Relaxed structures: MgAg2SnS4

In MgAg2SnS4, one S atom in 16 was replaced by Cl, As or Se. All runs used one cell of 32 atoms, in which the atoms and the lattice relaxed.

MgAg2SnS4 (P-42m), relaxed in r2SCAN+D3(BJ)-ATM:
{"group": "P-42m", "cell": {"a": 5.626, "c": 5.953}, "sites": [["Ag", "2e", 0, 0.5, 0], ["Mg", "1b", 0.5, 0.5, 0.5], ["S", "4n", 0.2475, 0.2475, 0.2647], ["Sn", "1c", 0, 0, 0.5]]}

MgAg2SnS4 (P-42m), relaxed in HISS:
{"group": "P-42m", "cell": {"a": 5.637, "c": 5.996}, "sites": [["Ag", "2e", 0, 0.5, 0], ["Mg", "1b", 0.5, 0.5, 0.5], ["S", "4n", 0.2451, 0.2451, 0.2698], ["Sn", "1c", 0, 0, 0.5]]}

Cl substituting for S in MgAg2SnS4 (P-42m), 1 in 16, spin-polarized, relaxed in HSE06:
32
Lattice="-5.6737 5.6218 5.9929 5.7555 5.7555 5.9419 -5.6218 5.6737 -5.9929" pbc="T T T"
S -4.218 7.077 -4.367
Sn -5.598 5.697 -2.96
Mg -2.788 8.507 -2.985
Ag -2.549 5.452 -0.19
Ag -5.843 8.747 -0.19
Ag 0.006 2.841 -0.036
Ag -8.455 11.301 -0.036
Cl -3.839 7.456 1.326
S 1.458 7.108 1.593
S -1.218 10.078 1.576
S -4.187 12.754 1.593
S -1.376 4.249 1.66
S -7.046 9.92 1.66
Sn 0.043 5.718 2.968
Mg 2.913 8.568 2.985
Mg -2.637 8.659 2.955
Sn -5.577 11.339 2.968
Mg -2.727 14.209 2.985
S 1.435 4.341 4.375
S -1.382 7.077 4.366
S -4.219 9.913 4.366
S 1.469 9.992 4.401
S -6.954 12.73 4.375
S -1.303 12.764 4.401
Ag 2.896 5.74 5.963
Ag 0.011 8.523 5.967
Ag -2.773 11.306 5.967
Ag -5.555 14.192 5.963
S -1.445 9.85 7.579
Sn 0.026 11.321 8.921
S 1.467 9.94 10.38
S -1.355 12.763 10.38

Cl substituting for S in MgAg2SnS4 (P-42m), 1 in 16, spin-polarized, relaxed in PBEsol:
32
Lattice="-5.6587 5.6236 5.7919 5.7444 5.7444 5.7585 -5.6236 5.6587 -5.7919" pbc="T T T"
S -4.208 7.074 -4.291
Sn -5.598 5.684 -2.872
Mg -2.793 8.49 -2.88
Ag -2.557 5.421 -0.22
Ag -5.861 8.725 -0.22
Ag -0.008 2.842 -0.028
Ag -8.44 11.274 -0.028
Cl -3.879 7.403 1.256
S 1.473 7.115 1.491
S -1.244 10.038 1.474
S -4.167 12.755 1.491
S -1.376 4.24 1.56
S -7.042 9.907 1.56
Sn 0.05 5.718 2.879
Mg -2.65 8.632 2.875
Mg 2.908 8.559 2.913
Sn -5.565 11.332 2.879
Mg -2.724 14.19 2.913
S 1.45 4.331 4.297
S -1.391 7.072 4.294
S 4.31 7.138 4.312
S -4.211 9.892 4.294
S 1.449 9.955 4.331
S -6.951 12.732 4.297
S -1.327 12.731 4.331
S -4.144 15.592 4.312
Ag 2.896 5.728 5.773
Ag 0.002 8.502 5.79
Ag -2.78 11.284 5.79
Ag -5.554 14.179 5.773
S -1.434 9.848 7.287
Sn 0.064 11.346 8.609

Cl substituting for S in MgAg2SnS4 (P-42m), 1 in 16, spin-polarized, relaxed in r2SCAN:
32
Lattice="-5.652 5.6064 5.9606 5.7493 5.7493 5.9158 -5.6064 5.652 -5.9606" pbc="T T T"
S -4.187 7.072 -4.356
Sn -5.57 5.688 -2.94
Mg -2.77 8.489 -2.948
Ag -2.527 5.393 -0.193
Ag -5.865 8.732 -0.193
Ag -0.003 2.836 -0.036
Ag -8.422 11.255 -0.036
Cl -3.783 7.475 1.235
S 1.473 7.097 1.571
S -1.196 10.062 1.559
S -4.161 12.731 1.571
S -1.368 4.224 1.655
S -7.034 9.89 1.655
Mg -2.621 8.637 2.922
Sn 0.053 5.709 2.958
Mg 2.913 8.547 2.984
Sn -5.549 11.312 2.958
Mg -2.712 14.172 2.984
S 1.436 4.332 4.384
S -1.389 7.065 4.355
S -4.193 9.869 4.355
S 1.471 9.957 4.408
S -6.927 12.695 4.384
S -1.301 12.729 4.408
Ag 2.899 5.726 5.936
Ag -0.003 8.499 5.938
Ag -2.759 11.255 5.938
Ag -5.532 14.157 5.936
S -1.427 9.832 7.545
Sn 0.065 11.323 8.853
S 1.472 9.925 10.344
S -1.334 12.731 10.344

Cl substituting for S in MgAg2SnS4 (P-42m), 1 in 16, spin-polarized, relaxed in r2SCAN+D3(BJ)-ATM:
32
Lattice="-5.6231 5.5817 5.9319 5.7271 5.7271 5.8912 -5.5817 5.6231 -5.9319" pbc="T T T"
S -4.16 7.045 -4.331
Sn -5.542 5.663 -2.924
Mg -2.753 8.452 -2.919
Ag -2.521 5.359 -0.187
Ag -5.846 8.684 -0.187
Ag -0.001 2.821 -0.032
Ag -8.384 11.204 -0.032
Cl -3.753 7.452 1.204
S -1.183 10.021 1.548
S 1.473 7.069 1.563
S -4.135 12.678 1.563
S -1.359 4.2 1.651
S -7.005 9.846 1.651
Sn 0.057 5.685 2.947
Mg -2.604 8.6 2.901
Sn -5.519 11.262 2.947
Mg 2.902 8.511 2.976
Mg -2.694 14.107 2.976
S -1.39 7.035 4.335
S -4.17 9.815 4.335
S 1.432 4.314 4.376
S 1.463 9.907 4.399
S -6.891 12.636 4.376
S -1.297 12.668 4.399
Ag 2.893 5.707 5.906
Ag -0.009 8.454 5.911
Ag -2.751 11.196 5.911
Ag -5.498 14.097 5.906
S -1.416 9.789 7.514
Sn 0.08 11.285 8.798
S 1.474 9.89 10.295
S -1.315 12.679 10.295

Cl substituting for S in MgAg2SnS4 (P-42m), 1 in 16, spin-polarized, relaxed in HISS:
32
Lattice="-5.6469 5.5921 5.981 5.7322 5.7322 5.927 -5.5921 5.6469 -5.981" pbc="T T T"
S -4.199 7.04 -4.339
Mg -2.769 8.47 -2.97
Sn -5.568 5.671 -2.949
Ag -2.555 5.445 -0.167
Ag -5.794 8.684 -0.167
Cl -3.788 7.451 1.287
S 1.445 7.068 1.599
S -1.196 10.043 1.581
S -4.171 12.684 1.599
S -1.363 4.231 1.664
S -7.008 9.876 1.664
Mg -2.615 8.625 2.944
Sn 0.042 5.688 2.96
Mg 2.905 8.529 2.973
Sn -5.551 11.281 2.96
Mg -2.71 14.144 2.973
S -1.371 7.038 4.343
S -4.201 9.868 4.343
S 1.419 4.327 4.358
S 1.465 9.955 4.381
S -6.912 12.658 4.358
S -1.284 12.704 4.381
Ag -2.825 5.608 5.945
Ag 2.884 5.711 5.948
Ag -5.631 8.414 5.945
Ag 0.018 8.482 5.949
Ag -2.757 11.258 5.949
Ag -5.528 14.123 5.948
S -1.432 9.807 7.575
Sn 0.021 11.26 8.898
S 1.452 9.903 10.341
S -1.336 12.691 10.341

As substituting for S in MgAg2SnS4 (P-42m), 1 in 16, spin-polarized, relaxed in HSE06:
32
Lattice="-5.6135 5.6155 6.0482 5.7114 5.7114 6.0503 -5.6155 5.6135 -6.0482" pbc="T T T"
S -4.208 7.021 -4.467
Sn -5.595 5.634 -3.064
Ag -2.828 5.626 -0.083
Ag -5.603 8.401 -0.083
Ag -0.064 2.842 0.002
Ag 0.008 8.469 -0.028
Ag -8.387 11.165 0.002
Ag -2.76 11.237 -0.028
S -1.428 4.332 1.631
As -4.09 7.139 1.574
S 1.424 7.08 1.621
S -6.897 9.801 1.631
S -4.148 12.653 1.621
S -1.297 9.932 1.651
Sn -5.584 5.645 3.026
Sn 0.035 5.696 3.022
Sn -5.533 11.264 3.022
Mg -2.65 8.579 3.194
S 1.411 4.263 4.385
S 1.471 9.918 4.388
S -6.966 12.64 4.385
S -1.311 12.7 4.388
S -1.293 7.028 4.528
S -4.2 9.936 4.528
Ag 0.092 8.549 6.083
Ag -2.68 11.321 6.083
S -1.306 9.923 7.713
Mg -2.763 8.466 9.026
Mg 2.863 8.531 9.061
Mg -2.698 14.092 9.061
S 1.453 9.904 10.516
S -1.325 12.682 10.516

As substituting for S in MgAg2SnS4 (P-42m), 1 in 16, spin-polarized, relaxed in PBEsol:
32
Lattice="-5.6007 5.6062 5.8533 5.6992 5.6992 5.8585 -5.6062 5.6007 -5.8533" pbc="T T T"
S -4.184 7.022 -4.381
Sn -5.584 5.623 -2.968
Ag -2.815 5.558 -0.071
Ag -5.649 8.392 -0.071
Ag -0.063 2.827 0.006
Ag -0.01 8.464 -0.044
Ag -8.38 11.144 0.006
Ag -2.743 11.197 -0.044
As -4.045 7.162 1.428
S -1.405 4.291 1.528
S 1.425 7.089 1.5
S -6.916 9.802 1.528
S -1.306 9.901 1.546
S -4.118 12.632 1.5
Sn -5.53 5.677 2.896
Sn 0.045 5.695 2.927
Sn -5.512 11.252 2.927
Mg -2.65 8.557 3.102
S 1.402 4.24 4.316
S 1.46 9.87 4.305
S -6.967 12.609 4.316
S -1.337 12.667 4.305
S -1.301 7.017 4.451
S -4.19 9.906 4.451
Ag 0.08 8.523 5.906
Ag -2.684 11.287 5.906
S -1.301 9.906 7.43
Mg -2.748 8.458 8.753
Mg 2.853 8.518 8.77
Mg -2.689 14.06 8.77
S 1.457 9.888 10.229
S -1.319 12.664 10.229

As substituting for S in MgAg2SnS4 (P-42m), 1 in 16, spin-polarized, relaxed in r2SCAN:
32
Lattice="-5.6008 5.6105 6.016 5.7023 5.7023 6.0255 -5.6105 5.6008 -6.016" pbc="T T T"
S -4.192 7.019 -4.47
Sn -5.581 5.631 -3.054
Ag -2.832 5.593 -0.052
Ag -5.619 8.38 -0.052
Ag -0.076 2.833 -0.003
Ag -0.022 8.452 -0.029
Ag -8.378 11.135 -0.003
Ag -2.759 11.189 -0.029
As -4.064 7.147 1.541
S -1.416 4.309 1.611
S 1.425 7.078 1.591
S -6.902 9.796 1.611
S -1.299 9.912 1.639
S -4.133 12.636 1.591
Sn -5.556 5.656 2.999
Sn 0.041 5.693 3.011
Sn -5.518 11.253 3.011
Mg -2.647 8.565 3.189
S 1.404 4.242 4.385
S 1.475 9.897 4.381
S -6.969 12.615 4.385
S -1.315 12.686 4.381
S -1.289 7.024 4.53
S -4.187 9.922 4.53
Ag 0.096 8.549 6.058
Ag -2.662 11.307 6.058
S -1.301 9.91 7.67
Mg -2.753 8.459 8.984
Mg 2.856 8.52 9.017
Mg -2.692 14.068 9.017
S 1.453 9.884 10.479
S -1.327 12.664 10.479

As substituting for S in MgAg2SnS4 (P-42m), 1 in 16, spin-polarized, relaxed in r2SCAN+D3(BJ)-ATM:
32
Lattice="-5.5708 5.5843 5.9918 5.6777 5.6777 6.0048 -5.5843 5.5708 -5.9918" pbc="T T T"
S -4.166 6.989 -4.462
Sn -5.55 5.605 -3.048
Ag -2.828 5.561 -0.052
Ag -5.594 8.327 -0.052
Ag -0.085 2.82 0
Ag -0.033 8.407 -0.03
Ag -8.335 11.07 0
Ag -2.748 11.122 -0.03
As -4.03 7.125 1.54
S -1.412 4.292 1.604
S 1.421 7.051 1.581
S -6.863 9.743 1.604
S -1.292 9.863 1.634
S -4.104 12.576 1.581
Sn -5.519 5.636 2.989
Sn 0.043 5.669 3.001
Sn -5.486 11.198 3.001
Mg -2.626 8.529 3.191
S 1.397 4.215 4.369
S 1.472 9.846 4.365
S -6.94 12.552 4.369
S -1.309 12.627 4.365
S -1.28 6.991 4.525
S -4.164 9.875 4.525
Ag 0.101 8.514 6.039
Ag -2.641 11.256 6.039
S -1.286 9.869 7.642
Mg -2.733 8.422 8.946
Mg 2.845 8.484 8.981
Mg -2.671 14 8.981
S 1.451 9.835 10.446
S -1.32 12.606 10.446

As substituting for S in MgAg2SnS4 (P-42m), 1 in 16, spin-polarized, relaxed in HISS:
32
Lattice="-5.5908 5.5926 6.038 5.6878 5.6878 6.0401 -5.5926 5.5908 -6.038" pbc="T T T"
S -4.199 6.985 -4.448
Sn -5.573 5.61 -3.058
Ag -2.806 5.605 -0.096
Ag -5.578 8.377 -0.096
Ag -0.062 2.833 0.003
Ag 0.01 8.432 -0.022
Ag -8.351 11.121 0.003
Ag -2.751 11.194 -0.022
S -1.419 4.323 1.64
S 1.413 7.044 1.631
As -4.086 7.097 1.586
S -6.86 9.764 1.64
S -4.139 12.597 1.631
S -1.287 9.897 1.659
Sn -5.57 5.614 3.03
Sn 0.033 5.671 3.016
Sn -5.512 11.216 3.016
Mg -2.641 8.542 3.186
S 1.404 4.255 4.365
S 1.459 9.884 4.371
S -6.929 12.588 4.365
S -1.299 12.643 4.371
S -1.283 6.995 4.508
S -4.189 9.9 4.508
Ag 0.093 8.511 6.071
Ag -2.673 11.276 6.071
S -1.297 9.887 7.708
Mg -2.753 8.43 9.009
Mg 2.854 8.495 9.047
Mg -2.688 14.037 9.047
S 1.441 9.867 10.49
S -1.316 12.625 10.49

Se substituting for S in MgAg2SnS4 (P-42m), 1 in 16, relaxed in HSE06:
32
Lattice="-5.6723 5.6667 6.0213 5.6845 5.6845 6.0158 -5.6667 5.6723 -6.0213" pbc="T T T"
S -4.266 7.073 -4.402
Sn -5.656 5.683 -3.006
Mg -2.834 8.505 -3
Ag -2.738 5.575 -0.066
Ag -5.764 8.601 -0.066
Ag 0.01 8.516 0.008
Ag -2.823 11.349 0.008
Se -4.246 7.093 1.53
S -1.367 4.25 1.632
S 1.405 7.075 1.611
S -7.089 9.972 1.632
S -1.366 9.973 1.619
S -4.264 12.744 1.611
Sn 0.011 5.683 3.005
Mg 2.849 8.512 3.006
Sn -5.656 11.35 3.005
Mg -2.827 14.188 3.006
Mg -2.775 8.564 3.058
S 1.405 4.296 4.404
S -1.375 7.067 4.421
S 1.398 9.939 4.397
S -4.272 9.964 4.421
S -7.043 12.744 4.404
S -1.4 12.737 4.397
Ag -2.851 5.676 6
Ag -5.663 8.488 6
Ag 0.004 8.525 6.034
Ag -2.814 11.343 6.034
S -1.405 9.934 7.65
Sn -0.004 11.335 9.038
S 1.397 9.942 10.433
S -1.397 12.736 10.433

Se substituting for S in MgAg2SnS4 (P-42m), 1 in 16, relaxed in PBEsol:
32
Lattice="-5.6659 5.6586 5.8242 5.676 5.676 5.8172 -5.6586 5.6659 -5.8242" pbc="T T T"
S -4.25 7.075 -4.319
Sn -5.648 5.676 -2.91
Mg -2.829 8.495 -2.901
Ag -2.731 5.555 -0.081
Ag -5.77 8.593 -0.081
Ag 0.007 8.506 0.009
Ag -2.818 11.331 0.009
Se -4.228 7.096 1.417
S -1.371 4.233 1.521
S 1.414 7.077 1.497
S -1.376 9.948 1.509
S -7.091 9.954 1.521
S -4.247 12.738 1.497
Sn 0.012 5.678 2.905
Mg 2.849 8.5 2.908
Sn -5.646 11.337 2.905
Mg -2.772 8.553 2.968
S 1.412 4.283 4.316
S -1.381 7.064 4.339
S -4.261 9.944 4.339
S 1.398 9.91 4.309
S -7.041 12.736 4.316
S -1.414 12.723 4.309
Ag -2.848 5.668 5.799
Ag -5.656 8.476 5.799
Ag -0.001 8.512 5.841
Ag -2.812 11.323 5.841
S -1.41 9.915 7.346
Mg 2.834 8.507 8.732
Sn 0.001 11.325 8.742
S 1.401 9.919 10.151
S -1.406 12.725 10.151

Se substituting for S in MgAg2SnS4 (P-42m), 1 in 16, relaxed in r2SCAN:
32
Lattice="-5.6601 5.655 5.9939 5.674 5.674 5.9888 -5.655 5.6601 -5.9939" pbc="T T T"
S -4.249 7.066 -4.395
Sn -5.643 5.672 -2.991
Mg -2.827 8.488 -2.98
Ag -2.715 5.539 -0.071
Ag -5.776 8.6 -0.071
Ag 0.011 8.504 0.009
Ag -2.811 11.326 0.009
Se -4.232 7.083 1.493
S -1.362 4.23 1.615
S 1.41 7.067 1.586
S -1.366 9.949 1.598
S -7.085 9.953 1.615
S -4.249 12.725 1.586
Sn 0.015 5.673 2.993
Mg -2.772 8.543 3.038
Mg 2.843 8.494 2.994
Sn -5.642 11.33 2.993
Mg -2.821 14.158 2.994
S 1.409 4.284 4.404
S -1.377 7.059 4.416
S -4.256 9.938 4.416
S 1.399 9.911 4.395
S -7.031 12.724 4.404
S -1.404 12.714 4.395
Ag -2.846 5.667 5.97
Ag -5.648 8.469 5.97
Ag -0.002 8.51 6.008
Ag -2.805 11.314 6.008
S -1.406 9.909 7.605
Sn 0.002 11.317 8.992
S 1.402 9.92 10.4
S -1.395 12.717 10.4

Se substituting for S in MgAg2SnS4 (P-42m), 1 in 16, relaxed in r2SCAN+D3(BJ)-ATM:
32
Lattice="-5.634 5.6294 5.9685 5.6486 5.6486 5.9639 -5.6294 5.634 -5.9685" pbc="T T T"
S -4.226 7.037 -4.379
Sn -5.617 5.647 -2.978
Mg -2.814 8.45 -2.965
Ag -2.699 5.507 -0.07
Ag -5.757 8.564 -0.07
Ag 0.011 8.467 0.009
Ag -2.797 11.275 0.009
Se -4.209 7.055 1.478
S -1.355 4.205 1.607
S 1.407 7.037 1.575
S -7.058 9.908 1.607
S -1.361 9.902 1.588
S -4.226 12.671 1.575
Sn 0.017 5.648 2.981
Mg -2.76 8.503 3.024
Mg 2.83 8.456 2.982
Sn -5.615 11.28 2.981
Mg -2.808 14.094 2.982
S 1.405 4.263 4.391
S -1.374 7.029 4.4
S -4.234 9.89 4.4
S 1.394 9.862 4.381
S -7.001 12.669 4.391
S -1.402 12.657 4.381
Ag -2.835 5.643 5.943
Ag -5.621 8.429 5.943
Ag -0.003 8.471 5.984
Ag -2.792 11.26 5.984
S -1.402 9.862 7.571
Sn 0.005 11.269 8.952
S 1.398 9.874 10.359
S -1.39 12.661 10.359

Se substituting for S in MgAg2SnS4 (P-42m), 1 in 16, relaxed in HISS:
32
Lattice="-5.648 5.6432 6.0103 5.6603 5.6603 6.0055 -5.6432 5.648 -6.0103" pbc="T T T"
S -4.253 7.038 -4.382
Sn -5.633 5.658 -3
Mg -2.822 8.469 -2.993
Ag -2.729 5.553 -0.065
Ag -5.738 8.562 -0.065
Ag 0.009 8.48 0.007
Ag -2.811 11.301 0.007
Se -4.233 7.058 1.538
S -1.356 4.239 1.64
S 1.393 7.04 1.619
S -7.052 9.935 1.64
S -1.355 9.937 1.626
S -4.251 12.684 1.619
Sn 0.011 5.658 3
Mg 2.837 8.476 3.001
Sn -5.633 11.303 3
Mg -2.815 14.128 3.001
Mg -2.762 8.529 3.052
S 1.393 4.283 4.386
S -1.364 7.03 4.402
S -4.261 9.928 4.402
S 1.386 9.903 4.379
S -7.008 12.684 4.386
S -1.388 12.677 4.379
Ag -2.838 5.652 5.992
Ag -5.639 8.453 5.992
Ag 0.005 8.488 6.022
Ag -2.804 11.296 6.022
S -1.393 9.898 7.646
Sn -0.006 11.286 9.022
S 1.386 9.907 10.404
S -1.384 12.677 10.404
